Relaxed structures from a DFT study of CF2 adsorbed on Co(0001)

They can include metastable forms and reference structures, such as a clean host or a free molecule. Learned potentials proposed many of the starting structures, and made any amorphous part.

A slab (CCo64F2, net moment 103.1 μB), relaxed in rev-vdW-DF2 with the first 32 atoms held:
67
Lattice="9.913 0 0 -4.9565 8.5849 0 0 0 22.5" pbc="T T F"
Co 0 1.431 6
Co 2.478 1.431 6
Co 4.957 1.431 6
Co 7.435 1.431 6
Co -1.239 3.577 6
Co 1.239 3.577 6
Co 3.717 3.577 6
Co 6.196 3.577 6
Co -2.478 5.723 6
Co 0 5.723 6
Co 2.478 5.723 6
Co 4.957 5.723 6
Co -3.717 7.87 6
Co -1.239 7.87 6
Co 1.239 7.87 6
Co 3.717 7.87 6
Co 1.239 0.715 8.001
Co 3.717 0.715 8.001
Co 6.196 0.715 8.001
Co 8.674 0.715 8.001
Co 0 2.862 8.001
Co 2.478 2.862 8.001
Co 4.957 2.862 8.001
Co 7.435 2.862 8.001
Co -1.239 5.008 8.001
Co 1.239 5.008 8.001
Co 3.717 5.008 8.001
Co 6.196 5.008 8.001
Co -2.478 7.154 8.001
Co 0 7.154 8.001
Co 2.478 7.154 8.001
Co 4.957 7.154 8.001
Co 0.009 1.428 10.038
Co 2.489 1.434 10.04
Co 4.962 1.433 10.041
Co 7.442 1.427 10.038
Co -1.231 3.572 10.04
Co 1.252 3.569 10.035
Co 6.198 3.568 10.035
Co -2.47 5.717 10.04
Co 0.006 5.716 10.041
Co 2.482 5.72 10.037
Co 4.967 5.72 10.037
Co -3.709 7.867 10.036
Co -1.232 7.861 10.04
Co 1.246 7.866 10.036
Co 3.726 7.867 10.039
Co 3.725 3.569 10.059
Co 1.243 0.719 11.973
Co 3.723 0.68 11.967
Co 6.203 0.718 11.974
Co 8.68 0.72 11.978
Co 0.022 2.86 11.978
Co 7.423 2.858 11.978
Co -1.234 4.996 11.983
Co 1.242 5.002 11.976
Co 3.722 5.04 11.975
Co 6.203 5 11.975
Co -2.481 7.143 11.979
Co 0.012 7.143 11.979
Co 2.481 7.163 11.974
Co 4.964 7.163 11.975
Co 2.501 2.853 12.065
Co 4.945 2.851 12.065
C 3.722 2.899 13.56
F 3.724 4.021 14.371
F 3.722 1.863 14.457

A slab (CCo64F2, net moment 103.1 μB), relaxed in rev-vdW-DF2 with the first 32 atoms held:
67
Lattice="9.913 0 0 -4.9565 8.5849 0 0 0 22.5" pbc="T T F"
Co 0 1.431 6
Co 2.478 1.431 6
Co 4.957 1.431 6
Co 7.435 1.431 6
Co -1.239 3.577 6
Co 1.239 3.577 6
Co 3.717 3.577 6
Co 6.196 3.577 6
Co -2.478 5.723 6
Co 0 5.723 6
Co 2.478 5.723 6
Co 4.957 5.723 6
Co -3.717 7.87 6
Co -1.239 7.87 6
Co 1.239 7.87 6
Co 3.717 7.87 6
Co 1.239 0.715 8.001
Co 3.717 0.715 8.001
Co 6.196 0.715 8.001
Co 8.674 0.715 8.001
Co 0 2.862 8.001
Co 2.478 2.862 8.001
Co 4.957 2.862 8.001
Co 7.435 2.862 8.001
Co -1.239 5.008 8.001
Co 1.239 5.008 8.001
Co 3.717 5.008 8.001
Co 6.196 5.008 8.001
Co -2.478 7.154 8.001
Co 0 7.154 8.001
Co 2.478 7.154 8.001
Co 4.957 7.154 8.001
Co 0.002 1.421 10.04
Co 2.49 1.43 10.04
Co 4.965 1.43 10.041
Co 7.447 1.425 10.035
Co -1.232 3.572 10.038
Co 1.246 3.572 10.036
Co 3.727 3.574 10.04
Co 6.203 3.574 10.04
Co -2.471 5.72 10.038
Co 0.006 5.718 10.039
Co 2.486 5.717 10.037
Co 4.965 5.727 10.035
Co -3.717 7.865 10.041
Co -1.233 7.866 10.036
Co 1.243 7.869 10.037
Co 3.728 7.868 10.059
Co 1.273 0.729 11.967
Co 3.734 0.711 11.978
Co 6.202 0.717 11.976
Co 7.447 2.844 11.978
Co -0.001 2.858 11.973
Co 2.487 2.87 11.979
Co 4.969 2.864 11.983
Co -1.24 5.001 11.977
Co 1.235 4.998 11.975
Co 3.727 5.007 11.975
Co 6.192 5.021 11.978
Co -2.477 7.147 11.974
Co -0.006 7.148 11.974
Co 2.453 7.135 11.975
Co 8.692 0.701 12.064
Co 4.959 7.171 12.065
C 4.311 8.209 13.56
F 3.346 7.65 14.377
F 0.257 0.145 14.452

A slab (CCo64F2, net moment 103.1 μB), relaxed in rev-vdW-DF2 with the first 32 atoms held:
67
Lattice="9.913 0 0 -4.9565 8.5849 0 0 0 22.5" pbc="T T F"
Co 0 1.431 6
Co 2.478 1.431 6
Co 4.957 1.431 6
Co 7.435 1.431 6
Co -1.239 3.577 6
Co 1.239 3.577 6
Co 3.717 3.577 6
Co 6.196 3.577 6
Co -2.478 5.723 6
Co 0 5.723 6
Co 2.478 5.723 6
Co 4.957 5.723 6
Co -3.717 7.87 6
Co -1.239 7.87 6
Co 1.239 7.87 6
Co 3.717 7.87 6
Co 1.239 0.715 8.001
Co 3.717 0.715 8.001
Co 6.196 0.715 8.001
Co 8.674 0.715 8.001
Co 0 2.862 8.001
Co 2.478 2.862 8.001
Co 4.957 2.862 8.001
Co 7.435 2.862 8.001
Co -1.239 5.008 8.001
Co 1.239 5.008 8.001
Co 3.717 5.008 8.001
Co 6.196 5.008 8.001
Co -2.478 7.154 8.001
Co 0 7.154 8.001
Co 2.478 7.154 8.001
Co 4.957 7.154 8.001
Co -0.003 1.42 10.042
Co 2.484 1.426 10.041
Co 4.966 1.426 10.042
Co 7.455 1.418 10.046
Co -1.231 3.573 10.032
Co 1.244 3.572 10.042
Co 3.723 3.572 10.041
Co 6.202 3.57 10.038
Co -2.47 5.719 10.036
Co 0.007 5.719 10.037
Co 2.485 5.721 10.042
Co 4.963 5.718 10.037
Co -3.708 7.864 10.031
Co -1.231 7.864 10.036
Co 1.245 7.863 10.034
Co 3.724 7.88 10.047
Co 1.25 0.712 11.974
Co 3.721 0.71 11.979
Co 6.192 0.714 11.973
Co 0.008 2.862 11.976
Co 2.483 2.859 11.983
Co 4.958 2.859 11.982
Co 7.43 2.873 11.965
Co -1.233 5.006 11.973
Co 1.241 5.005 11.98
Co 3.721 5.002 11.981
Co 6.202 5.006 11.978
Co 0.004 7.15 11.976
Co 2.48 7.145 11.974
Co 4.97 7.136 11.965
Co -2.471 7.151 11.974
Co 8.677 0.712 12.135
C 8.675 0.711 13.905
F 8.118 1.612 14.719
F 4.274 8.396 14.72
